Relaxed surfaces of MgHfBr6 (P-31c)

Miller indices refer to the conventional cell with roughly a = 6.8 Å, c = 14.4 Å. A slab's termination, or an adsorbate's site, needn't be the most stable one. Unless it was free, the lattice is the bulk crystal's, which may come from another functional.

A (0001) slab (12 Br, 2 Hf and 2 Mg atoms), relaxed in r2SCAN+rVV10:
16
Lattice="6.6311 0 0 -3.3156 5.7427 0 0 0 24.258" pbc="T T F"
Br -0.998 1.948 7.5
Br 2.128 3.904 7.5
Br -1.129 5.633 7.5
Mg 0 0 9.016
Hf 0 3.828 9.016
Br 0.998 1.948 10.531
Br -2.127 3.904 10.531
Br 1.129 5.633 10.531
Br 2.186 0.11 13.727
Br 5.443 1.839 13.727
Br 2.317 3.794 13.727
Mg 0 0 15.242
Hf 3.316 1.914 15.242
Br 4.445 0.109 16.758
Br 1.188 1.839 16.758
Br 4.314 3.795 16.758
